Relaxed crystal structures

Hg4GeS6 (Cc), relaxed in r2SCAN+rVV10:
{"group": "Cc", "cell": {"a": 12.372, "b": 7.196, "c": 12.381, "beta": 109.43}, "sites": [["Hg", "4a", 0, 0.0618, 0], ["Hg", "4a", 0.1316, 0.3007, 0.3439], ["Hg", "4a", 0.3121, 0.3803, 0.6938], ["Hg", "4a", 0.3328, 0.0965, 0.0068], ["Ge", "4a", 0.0603, 0.2358, 0.755], ["S", "4a", 0.1058, 0.484, 0.6721], ["S", "4a", 0.1358, 0.2797, 0.9417], ["S", "4a", 0.1385, 0.0083, 0.2049], ["S", "4a", 0.319, 0.2522, 0.5052], ["S", "4a", 0.3731, 0.2583, 0.2048], ["S", "4a", 0.4421, 0.2647, 0.8853]]}

GeS (Pnma), relaxed in r2SCAN+rVV10:
{"group": "Pnma", "cell": {"a": 10.573, "b": 3.605, "c": 4.424}, "sites": [["Ge", "4c", 0.1244, 0.25, 0.1302], ["S", "4c", 0.8476, 0.25, 0.5098]]}

Hg4Ge23 (Pm-3n), relaxed in r2SCAN+rVV10:
{"group": "Pm-3n", "cell": {"a": 10.62}, "sites": [["Hg", "2a", 0, 0, 0], ["Hg", "6d", 0.25, 0.5, 0], ["Ge", "6c", 0.25, 0, 0.5], ["Ge", "16i", 0.184, 0.184, 0.184], ["Ge", "24k", 0, 0.3077, 0.1176]]}

Hg3Ge23 (Pm-3n), relaxed in r2SCAN+rVV10:
{"group": "Pm-3n", "cell": {"a": 10.581}, "sites": [["Hg", "6d", 0.25, 0.5, 0], ["Ge", "6c", 0.25, 0, 0.5], ["Ge", "16i", 0.1838, 0.1838, 0.1838], ["Ge", "24k", 0, 0.3075, 0.1173]]}

HgGe10 (P6/mmm), relaxed in r2SCAN+rVV10:
{"group": "P6/mmm", "cell": {"a": 10.541, "c": 10.731}, "sites": [["Hg", "2e", 0, 0, 0.256], ["Hg", "2d", "1/3", "2/3", 0.5], ["Ge", "6l", 0.1325, 0.265, 0], ["Ge", "6k", 0.2426, 0, 0.5], ["Ge", "4h", "1/3", "2/3", 0.1123], ["Ge", "12o", 0.2094, 0.4188, 0.1876], ["Ge", "12n", 0.3807, 0, 0.313]]}

GeS (Pnma), relaxed in r2SCAN+rVV10:
{"group": "Pnma", "cell": {"a": 8.232, "b": 3.601, "c": 5.626}, "sites": [["Ge", "4c", 0.13, 0.25, 0.1658], ["S", "4c", 0.1765, 0.25, 0.5976]]}

GeS (Pm), relaxed in r2SCAN+rVV10:
{"group": "Pm", "cell": {"a": 4.419, "b": 3.604, "c": 5.612, "beta": 109.73}, "sites": [["Ge", "1a", 0.238, 0, 0.2], ["S", "1a", 0.1464, 0, 0.6118], ["Ge", "1b", 0.7739, 0.5, 0.5852], ["S", "1b", 0.8538, 0.5, 0.034]]}

GeS (Ama2), relaxed in r2SCAN+rVV10:
{"group": "Ama2", "cell": {"a": 3.639, "b": 10.963, "c": 4.335}, "sites": [["Ge", "4b", 0.25, 0.1323, 0.13], ["S", "4b", 0.25, 0.3458, 1.0018]]}

GeS (Pm), relaxed in r2SCAN+rVV10:
{"group": "Pm", "cell": {"a": 12.49, "b": 3.601, "c": 5.622, "beta": 96.76}, "sites": [["Ge", "1a", 0.0881, 0, 0.0226], ["S", "1a", 0.1143, 0, 0.4577], ["Ge", "1b", 0.2432, 0.5, 0.5532], ["S", "1b", 0.2141, 0.5, 0.9829], ["Ge", "1a", 0.4184, 0, 0.2754], ["S", "1a", 0.4485, 0, 0.8515], ["Ge", "1b", 0.5773, 0.5, 0.8178], ["S", "1b", 0.5464, 0.5, 0.3769], ["Ge", "1a", 0.7497, 0, 0.1931], ["S", "1a", 0.7808, 0, 0.632], ["Ge", "1b", 0.9088, 0.5, 0.736], ["S", "1b", 0.8773, 0.5, 0.1582]]}

GeS (Pm), relaxed in r2SCAN+rVV10:
{"group": "Pm", "cell": {"a": 20.688, "b": 3.6, "c": 5.624, "beta": 94.06}, "sites": [["Ge", "1a", 0.0541, 0, 0.0169], ["S", "1a", 0.0699, 0, 0.4495], ["Ge", "1b", 0.1473, 0.5, 0.5315], ["S", "1b", 0.1299, 0.5, 0.9642], ["Ge", "1a", 0.2526, 0, 0.235], ["S", "1a", 0.2708, 0, 0.8077], ["Ge", "1b", 0.3481, 0.5, 0.7605], ["S", "1b", 0.3296, 0.5, 0.323], ["Ge", "1a", 0.452, 0, 0.1181], ["S", "1a", 0.4704, 0, 0.5547], ["Ge", "1b", 0.5477, 0.5, 0.6428], ["S", "1b", 0.5291, 0.5, 0.0701], ["Ge", "1a", 0.6514, 0, 0.3383], ["S", "1a", 0.6698, 0, 0.9114], ["Ge", "1b", 0.7472, 0.5, 0.8635], ["S", "1b", 0.7285, 0.5, 0.4265], ["Ge", "1a", 0.8507, 0, 0.222], ["S", "1a", 0.8695, 0, 0.6578], ["Ge", "1b", 0.9463, 0.5, 0.7485], ["S", "1b", 0.9274, 0.5, 0.1738]]}

GeS (P21/m), relaxed in r2SCAN+rVV10:
{"group": "P2_1/m", "cell": {"a": 16.612, "b": 3.619, "c": 5.611, "beta": 98.39}, "sites": [["Ge", "2e", 0.0675, 0.25, 0.9939], ["S", "2e", 0.0883, 0.25, 0.4236], ["Ge", "2e", 0.1852, 0.75, 0.5279], ["S", "2e", 0.162, 0.75, 0.9517], ["Ge", "2e", 0.3153, 0.25, 0.2537], ["S", "2e", 0.3384, 0.25, 0.8312], ["Ge", "2e", 0.4352, 0.75, 0.8056], ["S", "2e", 0.412, 0.75, 0.3631]]}

GeS (Pnma), relaxed in r2SCAN:
{"group": "Pnma", "cell": {"a": 8.371, "b": 3.665, "c": 5.637}, "sites": [["Ge", "4c", 0.1361, 0.25, 0.963], ["S", "4c", 0.1796, 0.25, 0.3824]]}

GeS (P21/m), relaxed in r2SCAN+rVV10:
{"group": "P2_1/m", "cell": {"a": 24.792, "b": 3.613, "c": 5.616, "beta": 95.6}, "sites": [["Ge", "2e", 0.0451, 0.25, 0.9836], ["S", "2e", 0.0588, 0.25, 0.4103], ["Ge", "2e", 0.1234, 0.75, 0.5008], ["S", "2e", 0.108, 0.75, 0.928], ["Ge", "2e", 0.2104, 0.25, 0.2092], ["S", "2e", 0.2258, 0.25, 0.7835], ["Ge", "2e", 0.2903, 0.75, 0.7439], ["S", "2e", 0.2748, 0.75, 0.3048], ["Ge", "2e", 0.3768, 0.25, 0.1133], ["S", "2e", 0.3923, 0.25, 0.5522], ["Ge", "2e", 0.4568, 0.75, 0.6477], ["S", "2e", 0.4413, 0.75, 0.0732]]}

GeS (Pmc21), relaxed in r2SCAN:
{"group": "Pmc2_1", "cell": {"a": 3.561, "b": 5.874, "c": 8.779}, "sites": [["Ge", "2a", 0, 0.5572, 0], ["S", "2b", 0.5, 0.6768, 0.1698], ["Ge", "2b", 0.5, 0.0923, 0.1805], ["S", "2a", 0, 0.0793, 0.3669]]}

GeS (Pmc21), relaxed in r2SCAN+rVV10:
{"group": "Pmc2_1", "cell": {"a": 3.601, "b": 5.624, "c": 33.031}, "sites": [["Ge", "2a", 0, 0.7879, 0.0338], ["S", "2a", 0, 0.2163, 0.0436], ["Ge", "2b", 0.5, 0.2781, 0.092], ["S", "2b", 0.5, 0.7153, 0.0812], ["Ge", "2a", 0, 0.9543, 0.1578], ["S", "2a", 0, 0.5223, 0.1691], ["Ge", "2b", 0.5, 0.455, 0.2175], ["S", "2b", 0.5, 0.0223, 0.2059], ["Ge", "2a", 0, 0.7857, 0.2823], ["S", "2a", 0, 0.2173, 0.2938], ["Ge", "2b", 0.5, 0.2854, 0.3421], ["S", "2b", 0.5, 0.7176, 0.3304], ["Ge", "2a", 0, 0.954, 0.4067], ["S", "2a", 0, 0.5231, 0.4184], ["Ge", "2b", 0.5, 0.4524, 0.4665], ["S", "2b", 0.5, 0.0222, 0.4547]]}
